Relaxed surfaces of Al2GaP3 (Imm2)

Miller indices refer to the conventional cell with roughly a = 3.9 Å, b = 11.6 Å, c = 5.5 Å. A slab's termination, or an adsorbate's site, needn't be the most stable one. Unless it was free, the lattice is the bulk crystal's, which may come from another functional.

A (010) slab (6 Al, 3 Ga and 9 P atoms), relaxed in r2SCAN with the first 6 atoms held:
18
Lattice="3.8695 0 0 0 5.4696 0 0 0 29.4203" pbc="T T F"
Al 1.935 2.735 12.775
P 0 4.103 12.775
Al 0 0 14.712
P 1.935 1.368 14.713
Ga 1.935 2.735 16.646
P 0 4.101 16.646
P 1.935 1.487 6.809
Al 0 0.376 7.408
Al 1.935 2.712 8.827
P 0 4.079 8.924
P 1.935 1.385 10.826
Ga 0 0.009 10.859
Al 0 0.012 18.558
P 1.935 1.389 18.597
P 0 4.091 20.497
Al 1.935 2.726 20.591
Ga 0 0.389 22.003
P 1.935 1.501 22.618

A (100) slab (12 Al, 6 Ga and 18 P atoms), relaxed in r2SCAN:
36
Lattice="5.4696 0 0 0 11.609 0 0 0 23.6139" pbc="T T F"
P 4.06 1.929 6.793
P 4.044 5.805 6.787
P 4.06 9.68 6.793
Ga 5.174 0 7.415
Al 5.166 3.874 7.399
Al 5.166 7.735 7.399
Al 2.831 1.935 8.811
Ga 2.83 5.805 8.825
Al 2.831 9.674 8.811
P 1.467 0 8.93
P 1.461 3.872 8.921
P 1.461 7.738 8.921
P 4.17 1.935 10.803
P 4.173 5.805 10.811
P 4.17 9.674 10.803
Ga 0.078 0 10.875
Al 0.083 3.868 10.875
Al 0.083 7.741 10.875
Al 2.818 1.936 12.739
Ga 2.813 5.805 12.739
Al 2.818 9.673 12.739
P 1.438 0 12.802
P 1.435 3.869 12.811
P 1.435 7.74 12.811
P 4.196 1.933 14.693
P 4.201 5.805 14.684
P 4.196 9.676 14.693
Ga 0.095 0 14.789
Al 0.096 3.869 14.803
Al 0.096 7.74 14.803
Al 2.431 1.931 16.215
Ga 2.439 5.805 16.199
Al 2.431 9.678 16.215
P 1.309 0 16.827
P 1.325 3.876 16.821
P 1.325 7.733 16.821

A (132) slab (12 Al, 6 Ga and 18 P atoms), relaxed in r2SCAN with the first 12 atoms held:
36
Lattice="6.7019 0 0 -0.0023 9.4768 0 0 0 23.6136" pbc="T T F"
Ga 3.353 0.002 10.84
P 5.585 0.792 10.839
Al 5.585 3.161 10.839
P 1.119 3.951 10.841
Al 1.118 6.32 10.84
P 3.352 7.111 10.839
Al 0.003 0.003 12.774
P 2.237 0.794 12.773
Ga 2.236 3.162 12.774
P 4.468 3.952 12.773
Al 4.468 6.321 12.774
P 0.002 7.111 12.775
P 5.685 0.727 6.809
P 1.21 3.876 6.807
P 3.457 7.038 6.799
Ga 5.882 2.95 7.406
Al 1.422 6.107 7.392
Al 3.649 9.265 7.399
Al 6.672 0.021 8.839
Al 2.206 3.18 8.839
Ga 4.442 6.341 8.842
P 2.209 0.809 8.913
P 4.441 3.971 8.916
P 6.68 7.126 8.908
P 5.565 0.811 14.702
P 1.09 3.97 14.702
P 3.329 7.129 14.701
Al 3.327 0.024 14.773
Al 5.554 3.185 14.779
Ga 1.094 6.337 14.767
Al 2.537 2.95 16.209
Al 4.772 6.112 16.217
Ga 0.3 9.264 16.215
P 2.332 0.72 16.802
P 4.565 3.886 16.806
P 0.112 7.038 16.814

A (141) slab (10 Al, 5 Ga and 15 P atoms), relaxed in r2SCAN with the first 12 atoms held:
30
Lattice="6.7 0 0 1.1197 8.5795 0 0 0 24.4496" pbc="T T F"
Ga 2.235 2.326 10.355
P 6.704 7.853 10.534
Al 4.47 7.271 11.068
P 1.119 4.216 11.244
Al 5.585 3.635 11.779
P 2.233 0.582 11.957
Ga 0 0 12.492
P 4.469 5.527 12.672
Al 2.235 4.945 13.205
P 5.584 1.889 13.382
Al 3.35 1.308 13.916
P 1.117 6.835 14.094
P 5.852 8.082 7.133
P 6.473 5.932 7.507
Al 3.737 8.426 8.027
P 1.268 1.707 8.275
Ga 4.775 4.877 8.636
Al 5.812 0.883 8.816
P 3.208 6.479 9.186
Al 0.96 5.949 9.599
P 4.557 2.826 9.749
Ga 5.593 6.127 14.659
P 2.213 3.222 14.793
Al 6.707 2.661 15.449
P 4.474 8.057 15.524
Al 2.158 8.017 15.775
Ga 3.92 3.282 16.372
P 5.751 4.62 16.427
Al 4.617 0.929 16.812
P 0.168 0.972 17.197
